Relaxed structures from a DFT study of Si on Zr's site in a stack of orthorhombic Hf0.5Zr0.5O2 between TiN(111) electrodes

They can include metastable forms and reference structures, such as a clean host or a free molecule. Learned potentials proposed many of the starting structures, and made any amorphous part.

A periodic cell (Hf36N60O144SiTi80Zr35, net moment 0.2 μB), relaxed in r2SCAN:
356
Lattice="15.1531 0 0 0 10.5307 0 -2.4378 1.1262 24.9902" pbc="T T T"
Ti 5.733 0.187 -0.002
Ti 8.822 0.162 0.006
Ti 1.175 2.772 0.027
Ti 10.22 2.774 0.029
Ti 4.155 2.853 0.034
Ti 1.177 8.042 0.027
Ti 4.168 8.118 0.025
Ti 10.306 8.101 0.006
Ti 2.753 0.186 0.076
Ti 2.74 5.442 0.069
N 10.288 6.309 1.005
N 1.188 1.038 1.127
N 10.318 1.033 1.093
N 4.236 1.095 1.13
N 7.254 1.098 1.065
N 13.326 1.06 1.084
N 2.677 3.688 1.14
N 5.721 3.727 1.087
N 8.756 3.706 1.078
N 11.79 3.671 1.066
N 14.813 3.677 1.085
N 1.19 6.305 1.128
N 4.223 6.35 1.125
N 13.308 6.304 1.063
N 7.245 6.351 1.078
N 11.814 8.926 1.092
N 14.831 8.948 1.109
N 2.682 8.955 1.142
N 5.731 8.989 1.099
N 8.762 8.954 1.077
Ti 8.757 7.2 2.23
Ti 8.754 1.948 2.286
Ti 11.809 1.937 2.268
Ti 14.817 1.926 2.305
Ti 2.698 1.959 2.334
Ti 5.73 1.96 2.294
Ti 13.32 4.548 2.258
Ti 1.193 4.562 2.315
Ti 4.219 4.586 2.331
Ti 7.254 4.563 2.285
Ti 10.28 4.591 2.251
Ti 2.698 7.219 2.336
Ti 5.735 7.232 2.275
Ti 11.802 7.2 2.259
Ti 14.818 7.182 2.308
Ti 1.184 9.832 2.315
Ti 7.255 9.843 2.276
Ti 13.325 9.813 2.272
Ti 4.23 9.857 2.321
Ti 10.284 9.851 2.305
N -0.328 0.184 3.542
N 5.743 0.213 3.535
N 8.77 0.199 3.52
N 11.805 0.181 3.517
N 7.257 2.822 3.529
N 10.286 2.816 3.512
N 13.311 2.819 3.523
N -0.334 5.446 3.539
N 8.772 5.449 3.5
N 11.798 5.443 3.502
N 5.737 5.458 3.53
N 7.26 8.091 3.502
N 10.285 8.079 3.499
N 13.306 8.074 3.526
N 2.699 0.183 3.563
N 1.182 2.817 3.561
N 4.22 2.82 3.567
N 2.699 5.442 3.568
N 1.182 8.08 3.558
N 4.218 8.081 3.554
Ti 7.252 6.339 4.713
Ti 10.274 6.363 4.723
Ti 8.767 8.956 4.733
Ti 13.29 1.043 4.766
Ti 1.196 1.057 4.816
Ti 4.198 1.06 4.799
Ti 7.278 1.055 4.767
Ti 10.279 1.077 4.763
Ti -0.334 3.704 4.76
Ti 2.724 3.704 4.826
Ti 5.739 3.669 4.813
Ti 8.779 3.686 4.761
Ti 11.793 3.7 4.756
Ti 1.205 6.323 4.812
Ti 4.215 6.304 4.806
Ti 13.286 6.303 4.768
Ti -0.338 8.968 4.767
Ti 2.715 8.965 4.812
Ti 5.74 8.962 4.763
Ti 11.798 8.96 4.761
N 11.813 1.956 5.935
N 7.271 4.55 5.931
N 10.3 4.563 5.929
N 5.754 7.218 5.948
N 8.769 7.213 5.912
N 11.793 7.228 5.93
N 10.263 9.828 5.933
N 7.26 9.88 5.929
N -0.349 1.94 5.968
N 2.715 1.91 6.013
N 8.779 1.943 5.979
N 5.784 1.955 5.991
N 4.234 4.547 6.01
N 1.181 4.581 5.985
N 13.267 4.6 5.971
N -0.36 7.212 5.962
N 2.706 7.178 5.987
N 1.167 9.844 5.983
N 4.233 9.824 5.967
N 13.276 9.852 5.956
Ti 5.792 5.436 7.026
Ti 8.786 5.451 7.007
Ti 7.287 8.142 7.005
Ti 5.703 10.733 7.022
Ti 10.337 2.723 7.117
Ti 1.16 2.833 7.117
Ti 13.348 2.884 7.076
Ti -0.384 5.452 7.084
Ti 11.741 5.531 7.073
Ti 10.301 8.03 7.087
Ti 1.148 8.097 7.118
Ti 4.259 8.094 7.115
Ti 13.323 8.145 7.073
Ti -0.411 10.708 7.092
Ti 8.801 10.715 7.097
Ti 11.761 10.765 7.052
Ti 4.283 2.806 7.184
Ti 7.382 2.858 7.237
Ti 2.718 5.402 7.163
Ti 2.728 10.635 7.167
O 5.883 3.742 8.229
O 7.27 6.368 8.164
O 5.883 9.034 8.163
O 1.236 1.122 8.321
O 8.923 3.802 8.286
O 1.218 6.424 8.326
O 10.314 0.979 8.354
O -0.472 3.575 8.364
O 10.079 6.344 8.397
O -0.506 8.818 8.381
O 4.274 0.926 8.499
O 8.77 8.854 8.459
Zr 10.514 4.529 9.453
Zr 10.492 9.739 9.514
Zr 2.643 2.292 9.561
Zr 0.741 4.771 9.559
Zr 2.615 7.59 9.574
Zr 0.711 10.018 9.571
Zr 12.967 1.701 9.792
Zr 13.052 6.958 9.818
Zr 4.784 9.675 9.758
Zr 4.844 4.425 9.871
Zr 8.009 7.152 9.852
Si 7.994 1.6 10.054
O 11.511 3.161 10.724
O 6.585 5.93 10.728
O 11.64 8.407 10.693
O 6.566 8.522 10.747
O 6.707 0.773 10.81
O 11.669 5.802 10.836
O 11.625 0.517 10.86
O 6.344 3.327 10.867
O 9.082 10.937 10.854
O 1.735 0.752 11.006
O 1.26 3.284 10.962
O 9.113 5.683 11.017
O 1.722 6.02 11.027
O 1.277 8.579 11.017
O 8.784 2.779 11.129
O -0.86 5.509 11.057
O -0.867 10.777 11.072
O 3.851 2.898 11.241
O 3.904 8.179 11.27
O 9.097 8.327 11.268
O 13.897 2.753 11.38
O 13.946 8.028 11.432
O 4.356 10.712 11.574
O 4.301 5.447 11.653
Hf 10.464 1.811 12.038
Hf 12.827 4.376 12.024
Hf 7.636 4.452 11.953
Hf 12.84 9.649 12.037
Hf 7.688 9.741 12.028
Hf 5.416 1.859 12.089
Hf 5.425 7.093 12.064
Hf 10.519 7.056 12.073
Hf 0.384 1.79 12.165
Hf 2.62 4.445 12.164
Hf 0.411 7.07 12.204
Hf 2.665 9.728 12.155
O 6.786 0.626 13.334
O 11.45 3.195 13.277
O 11.821 5.824 13.324
O 6.807 5.886 13.295
O 6.405 8.537 13.297
O 11.454 8.477 13.29
O 11.803 11.107 13.319
O 6.408 3.267 13.36
O 1.339 3.17 13.456
O 1.697 5.803 13.501
O 1.363 8.437 13.484
O 1.689 11.077 13.476
O 9.406 1.283 13.733
O 8.827 3.933 13.682
O -1.325 3.943 13.834
O 9.443 6.581 13.793
O 8.777 9.232 13.795
O -0.69 1.259 13.89
O 3.7 3.947 13.938
O -0.684 6.526 13.913
O -1.326 9.213 13.864
O 3.707 9.224 13.946
O 4.432 1.388 13.956
O 4.466 6.669 13.967
Zr 7.769 2.209 14.59
Zr 12.821 2.173 14.61
Zr 5.383 4.846 14.597
Zr 10.425 4.798 14.596
Zr 12.828 7.442 14.629
Zr 7.768 7.469 14.592
Zr 5.378 10.113 14.61
Zr 10.441 10.077 14.603
Zr 2.734 2.172 14.722
Zr 0.319 4.781 14.737
Zr 2.753 7.433 14.734
Zr 0.334 10.05 14.732
O 6.794 0.84 15.904
O 11.806 0.828 15.893
O 6.419 3.478 15.892
O 11.459 3.457 15.872
O 6.797 6.093 15.888
O 11.809 6.092 15.894
O 6.414 8.736 15.878
O 11.452 8.724 15.88
O 1.697 0.839 16.005
O 1.354 3.466 16.022
O 1.7 6.106 16.015
O 1.353 8.733 16.031
O 8.832 2.819 16.327
O -1.295 2.789 16.394
O 4.378 5.414 16.4
O 9.421 5.419 16.369
O -1.301 8.048 16.412
O 8.809 8.069 16.359
O 4.383 10.677 16.415
O 9.418 10.699 16.37
O 3.747 2.791 16.465
O -0.695 5.427 16.474
O 3.75 8.062 16.471
O -0.695 10.693 16.471
Hf 5.427 1.886 17.134
Hf 10.453 1.881 17.145
Hf 5.429 7.148 17.122
Hf 10.453 7.145 17.136
Hf 7.758 9.783 17.148
Hf 0.35 1.881 17.249
Hf 2.73 4.522 17.222
Hf 7.764 4.508 17.153
Hf 12.794 4.505 17.157
Hf 2.73 9.787 17.228
Hf 12.797 9.77 17.164
Hf 0.354 7.146 17.257
O 6.44 3.219 18.428
O 11.444 3.252 18.439
O 11.795 5.88 18.438
O 6.423 8.492 18.44
O 11.442 8.509 18.439
O 11.791 11.143 18.444
O 1.681 5.809 18.524
O 6.766 5.863 18.451
O 1.681 11.081 18.517
O 6.764 11.127 18.474
O 1.372 3.181 18.576
O 1.376 8.446 18.578
O 4.383 1.348 18.836
O 4.38 6.615 18.813
O 9.411 1.365 18.883
O -1.323 3.973 18.898
O 3.756 3.96 18.933
O 8.782 3.973 18.928
O 9.41 6.611 18.874
O -1.324 9.24 18.904
O 3.751 9.234 18.948
O 8.78 9.249 18.899
O -0.687 1.335 18.992
O -0.685 6.602 19
Zr 12.812 2.236 19.714
Zr 5.387 4.855 19.686
Zr 10.424 4.875 19.701
Zr 7.772 7.463 19.714
Zr 12.806 7.502 19.718
Zr 5.375 10.133 19.714
Zr 10.417 10.131 19.707
Zr 2.801 2.164 19.778
Zr 7.77 2.206 19.751
Zr 0.314 4.802 19.785
Zr 2.812 7.423 19.779
Zr 0.318 10.068 19.78
O 6.378 3.536 21.004
O 11.824 6.163 21.045
O 1.637 11.468 21.043
O 11.366 3.533 21.073
O 6.717 6.138 21.118
O 1.641 6.201 21.058
O 6.371 8.778 21.078
O 11.389 8.807 21.073
O 6.696 11.419 21.129
O 11.85 11.436 21.06
O 1.365 3.576 21.215
O 4.151 5.747 21.153
O 1.352 8.836 21.21
O 4.147 11.012 21.189
O 8.861 8.19 21.337
O -1.297 2.971 21.389
O 3.817 3.059 21.423
O 9.353 5.599 21.394
O -1.296 8.234 21.393
O 3.808 8.308 21.427
O 9.38 10.892 21.373
O 8.794 2.91 21.477
O -0.772 5.514 21.477
O -0.76 10.777 21.48
Hf 7.844 9.794 22.134
Hf 0.22 1.926 22.177
Hf 5.299 2.011 22.245
Hf 10.438 1.99 22.248
Hf 7.821 4.59 22.187
Hf 2.788 4.699 22.214
Hf 0.213 7.186 22.184
Hf 5.299 7.227 22.233
Hf 2.77 9.937 22.203
Hf 12.745 4.641 22.282
Hf 10.409 7.237 22.257
Hf 12.756 9.898 22.272
O 6.415 3.076 23.647
O 12.27 3.052 23.634
O 4.721 5.703 23.641
O 11.114 5.659 23.583
O 12.3 8.323 23.643
O 11.045 10.936 23.599
O 1.705 5.749 23.688
O 1.699 11.028 23.672
O 4.847 11.075 23.683
O 0.286 3.068 23.84
O 0.3 8.341 23.841
O 7.844 11.009 23.776
Ti 12.405 1.314 24.944
Ti 10.849 3.93 24.917
Ti 4.806 4.027 24.923
Ti 9.381 6.513 24.919
Ti 6.271 6.584 24.945
Ti 12.423 6.585 24.934
Ti 10.914 9.202 24.935
Ti 4.763 9.299 24.914
Ti 9.407 1.218 24.985
Ti 3.31 6.604 24.975

A periodic cell (Hf36N60O144SiTi80Zr35, net moment 0.3 μB), relaxed in r2SCAN:
356
Lattice="15.1531 0 0 0 10.5307 0 -2.4378 1.1262 24.9902" pbc="T T T"
Ti 5.755 0.111 0.013
Ti 8.82 0.091 0.013
Ti 1.193 2.71 0.021
Ti 10.232 2.694 0.025
Ti 4.184 2.781 0.041
Ti 1.186 7.976 0.015
Ti 4.194 8.051 0.033
Ti 2.776 0.113 0.074
Ti 2.764 5.372 0.063
N 10.306 6.23 0.999
N 1.21 0.97 1.12
N 4.252 1.015 1.139
N 7.269 1.021 1.082
N 10.333 0.955 1.094
N 13.344 0.988 1.079
N 2.699 3.611 1.137
N 5.74 3.648 1.096
N 8.777 3.624 1.084
N 11.806 3.593 1.062
N 14.835 3.607 1.077
N 1.213 6.235 1.119
N 13.327 6.234 1.056
N 4.241 6.27 1.129
N 7.268 6.276 1.085
N 2.703 8.88 1.14
N 5.747 8.915 1.113
N 8.782 8.878 1.081
N 11.826 8.851 1.085
N 14.851 8.88 1.103
Ti 10.298 4.51 2.244
Ti 13.342 4.47 2.249
Ti 8.782 7.121 2.236
Ti 11.819 7.122 2.245
Ti 14.838 1.85 2.299
Ti 2.718 1.881 2.339
Ti 5.746 1.877 2.305
Ti 8.774 1.861 2.298
Ti 11.827 1.858 2.263
Ti 1.212 4.484 2.306
Ti 4.238 4.503 2.338
Ti 7.271 4.476 2.283
Ti 2.721 7.142 2.337
Ti 14.843 7.109 2.302
Ti 5.752 7.152 2.276
Ti 13.343 9.733 2.264
Ti 1.206 9.757 2.311
Ti 4.25 9.78 2.344
Ti 7.27 9.753 2.299
Ti 10.302 9.773 2.307
N 7.271 2.729 3.536
N 10.3 2.726 3.512
N 13.333 2.73 3.51
N -0.307 5.359 3.526
N 5.753 5.374 3.533
N 8.794 5.357 3.494
N 11.821 5.35 3.482
N 7.278 8.01 3.514
N 10.306 7.992 3.497
N 13.33 7.988 3.508
N -0.307 10.632 3.536
N 8.784 10.641 3.531
N 11.82 10.623 3.516
N 1.206 2.735 3.559
N 4.235 2.731 3.584
N 2.718 5.361 3.568
N 1.201 7.997 3.55
N 4.234 8.002 3.57
N 2.723 10.631 3.576
N 5.757 10.657 3.563
Ti -0.315 3.615 4.747
Ti 11.807 3.583 4.739
Ti 7.29 6.25 4.689
Ti 13.302 6.206 4.738
Ti 10.315 6.255 4.717
Ti 11.831 8.839 4.743
Ti 8.818 8.875 4.75
Ti 13.301 0.946 4.752
Ti 1.224 0.972 4.816
Ti 4.216 0.965 4.834
Ti 7.295 0.957 4.793
Ti 10.308 0.982 4.774
Ti 2.73 3.634 4.827
Ti 5.764 3.588 4.807
Ti 8.791 3.597 4.76
Ti 1.228 6.23 4.812
Ti 4.234 6.221 4.819
Ti -0.313 8.886 4.762
Ti 2.691 8.865 4.815
Ti 5.745 8.867 4.79
N 11.831 1.857 5.935
N 7.296 4.476 5.914
N 10.325 4.459 5.927
N 13.292 4.497 5.944
N -0.334 7.109 5.947
N 5.769 7.106 5.932
N 8.821 7.112 5.904
N 11.834 7.115 5.906
N 7.288 9.765 5.932
N 13.286 9.759 5.944
N -0.328 1.845 5.957
N 2.724 1.826 6.035
N 5.79 1.852 6.018
N 8.793 1.851 5.983
N 1.203 4.493 5.985
N 4.245 4.469 6.029
N 2.712 7.085 6.005
N 4.249 9.735 6.01
N 10.285 9.732 5.971
N 1.19 9.753 5.974
Ti 13.366 2.773 7.03
Ti 5.847 5.34 7.013
Ti 8.804 5.338 6.997
Ti 11.773 5.42 7.024
Ti 7.293 7.995 6.975
Ti 13.348 8.035 7.026
Ti 11.769 10.675 7.041
Ti 10.348 2.641 7.111
Ti 1.162 2.757 7.116
Ti -0.355 5.347 7.06
Ti 10.364 7.891 7.09
Ti 1.149 8.017 7.121
Ti 4.272 7.987 7.143
Ti -0.376 10.604 7.06
Ti 4.278 2.732 7.181
Ti 7.333 2.745 7.216
Ti 2.713 5.305 7.221
Ti 2.712 10.508 7.223
Ti 5.827 10.645 7.155
Ti 8.75 10.646 7.166
O 7.366 6.245 8.178
O 5.884 8.694 8.203
O 10.371 0.93 8.32
O 1.217 1.072 8.337
O 5.867 3.706 8.251
O 8.913 3.703 8.308
O 10.284 6.134 8.311
O 1.156 6.36 8.357
O 8.903 8.643 8.406
O -0.582 8.716 8.427
O 4.136 0.954 8.458
O -0.56 3.435 8.451
Si 7.278 0.826 9.1
Zr 2.646 2.284 9.549
Zr 0.624 4.765 9.598
Zr 2.582 7.566 9.577
Zr 0.624 10.016 9.58
Zr 10.231 4.494 9.669
Zr 4.812 9.742 9.682
Zr 10.07 9.97 9.7
Zr 13.079 1.915 9.825
Zr 12.944 7.19 9.806
Zr 7.755 7.355 9.836
Zr 4.925 4.509 9.892
O 11.695 0.688 10.727
O 11.676 3.301 10.675
O 6.463 6.034 10.748
O 11.516 8.562 10.679
O 6.792 0.849 10.781
O 11.597 5.905 10.787
O 6.45 8.644 10.827
O 1.345 3.327 10.949
O 6.426 3.451 10.906
O 9.002 5.93 10.903
O 1.711 0.782 10.989
O -0.934 5.726 10.995
O 1.643 6.04 11.032
O 1.289 8.63 11.002
O -0.881 10.973 11.053
O 3.914 3.002 11.154
O 3.849 8.242 11.247
O 8.986 8.451 11.192
O 9.198 3.369 11.276
O 14.01 2.988 11.397
O 13.919 8.237 11.353
O 4.357 10.81 11.506
O 9.344 10.938 11.479
O 4.237 5.55 11.639
Hf 5.492 1.948 12.033
Hf 10.473 1.975 12.035
Hf 12.819 4.547 12.034
Hf 7.669 4.572 11.995
Hf 10.45 7.199 12.01
Hf 12.756 9.813 11.995
Hf 5.357 7.2 12.122
Hf 2.684 9.813 12.137
Hf 7.675 9.897 12.057
Hf 0.407 1.866 12.181
Hf 2.614 4.528 12.188
Hf 0.358 7.174 12.182
O 11.399 8.649 13.243
O 11.846 0.749 13.283
O 6.794 0.764 13.338
O 11.452 3.399 13.282
O 6.777 6.014 13.31
O 11.806 6.016 13.278
O 6.378 8.65 13.341
O 6.395 3.368 13.369
O 1.693 0.632 13.469
O 1.337 3.264 13.458
O 1.673 5.907 13.489
O 1.333 8.539 13.466
O 9.411 6.701 13.738
O 13.797 9.333 13.818
O -0.682 1.379 13.899
O 4.419 1.467 13.904
O 9.498 1.521 13.906
O 3.691 4.035 13.94
O -1.339 4.075 13.853
O 8.737 4.107 13.856
O -0.717 6.638 13.881
O 3.704 9.303 13.925
O 8.737 9.356 13.868
O 4.427 6.74 13.989
Zr 7.77 2.326 14.633
Zr 12.803 2.297 14.599
Zr 5.39 4.925 14.61
Zr 10.43 4.93 14.583
Zr 7.742 7.575 14.602
Zr 12.782 7.579 14.581
Zr 5.374 10.216 14.607
Zr 10.425 10.228 14.568
Zr 2.746 2.245 14.722
Zr 0.313 4.88 14.745
Zr 2.712 7.532 14.729
Zr 0.309 10.141 14.716
O 11.425 8.822 15.848
O 6.777 0.917 15.912
O 11.811 0.919 15.879
O 11.43 3.548 15.869
O 6.398 3.565 15.92
O 6.779 6.178 15.899
O 11.798 6.192 15.865
O 6.387 8.823 15.901
O 1.68 0.924 15.998
O 1.343 3.555 16.019
O 1.677 6.198 16.012
O 1.336 8.824 16.018
O -1.311 2.872 16.393
O 8.781 2.879 16.433
O 4.366 5.483 16.413
O 9.422 5.499 16.383
O -1.317 8.136 16.375
O 8.777 8.128 16.395
O 4.354 10.765 16.394
O 9.424 10.758 16.405
O 3.74 2.86 16.466
O -0.71 5.51 16.476
O 3.728 8.135 16.469
O -0.708 10.77 16.466
Hf 10.439 1.95 17.142
Hf 12.777 4.582 17.149
Hf 5.407 7.221 17.13
Hf 10.438 7.225 17.129
Hf 12.776 9.848 17.14
Hf 0.33 1.954 17.238
Hf 5.42 1.957 17.15
Hf 2.724 4.593 17.225
Hf 7.764 4.591 17.171
Hf 0.32 7.229 17.25
Hf 2.719 9.86 17.223
Hf 7.754 9.852 17.156
O 11.426 3.33 18.432
O 11.791 5.959 18.424
O 11.427 8.59 18.42
O 11.79 11.219 18.433
O 6.422 3.287 18.452
O 1.667 5.876 18.519
O 6.754 5.932 18.463
O 6.407 8.556 18.453
O 1.667 11.146 18.512
O 6.757 11.195 18.479
O 1.357 3.244 18.567
O 1.361 8.513 18.565
O 4.37 1.391 18.841
O 4.367 6.664 18.826
O 9.42 1.432 18.911
O -1.341 4.032 18.891
O 3.739 4.01 18.94
O 9.413 6.675 18.883
O -1.336 9.292 18.88
O 3.736 9.286 18.944
O 8.756 9.314 18.929
O -0.693 1.395 18.997
O 8.755 4.05 18.973
O -0.693 6.664 19.003
Zr 12.789 2.29 19.698
Zr 5.387 4.893 19.691
Zr 10.425 4.933 19.698
Zr 7.761 7.51 19.716
Zr 12.78 7.56 19.701
Zr 5.375 10.168 19.709
Zr 10.415 10.191 19.701
Zr 2.777 2.207 19.765
Zr 7.764 2.26 19.761
Zr 0.304 4.849 19.771
Zr 2.787 7.469 19.765
Zr 0.302 10.113 19.766
O 1.639 0.96 21.049
O 6.365 3.568 21.032
O 11.828 6.195 21.037
O 11.357 3.561 21.064
O 1.642 6.225 21.062
O 6.72 6.166 21.123
O 6.359 8.8 21.083
O 11.381 8.836 21.056
O 6.699 11.443 21.131
O 11.851 11.468 21.051
O 1.353 3.598 21.196
O 4.157 5.753 21.169
O 1.343 8.859 21.189
O 4.152 11.011 21.197
O -1.306 3 21.378
O 3.805 3.055 21.419
O 9.361 5.621 21.406
O 8.86 8.2 21.353
O -1.303 8.268 21.375
O 3.799 8.307 21.423
O 9.387 10.912 21.388
O 8.792 2.927 21.501
O -0.78 5.533 21.473
O -0.771 10.796 21.476
Hf 0.203 1.952 22.146
Hf 7.847 9.811 22.12
Hf 7.827 4.619 22.188
Hf 2.793 4.698 22.206
Hf 0.194 7.213 22.152
Hf 5.289 7.234 22.241
Hf 2.775 9.938 22.196
Hf 5.284 2.006 22.253
Hf 10.448 2.01 22.257
Hf 12.736 4.655 22.28
Hf 10.42 7.258 22.269
Hf 12.742 9.916 22.273
O 12.26 3.011 23.608
O 11.122 5.626 23.572
O 4.749 5.662 23.644
O 12.29 8.278 23.609
O 11.064 10.904 23.586
O 6.415 3.01 23.671
O 1.731 5.681 23.707
O 1.723 10.961 23.695
O 4.856 11.028 23.684
O 0.318 3.005 23.845
O 0.334 8.282 23.844
O 7.852 10.957 23.792
Ti 12.425 1.245 24.942
Ti 10.868 3.864 24.917
Ti 4.825 3.961 24.925
Ti 9.397 6.434 24.917
Ti 6.286 6.506 24.948
Ti 12.44 6.519 24.927
Ti 10.932 9.133 24.93
Ti 4.782 9.232 24.922
Ti 9.423 1.147 24.987
Ti 3.332 6.531 24.986
Ti 7.884 9.149 24.986
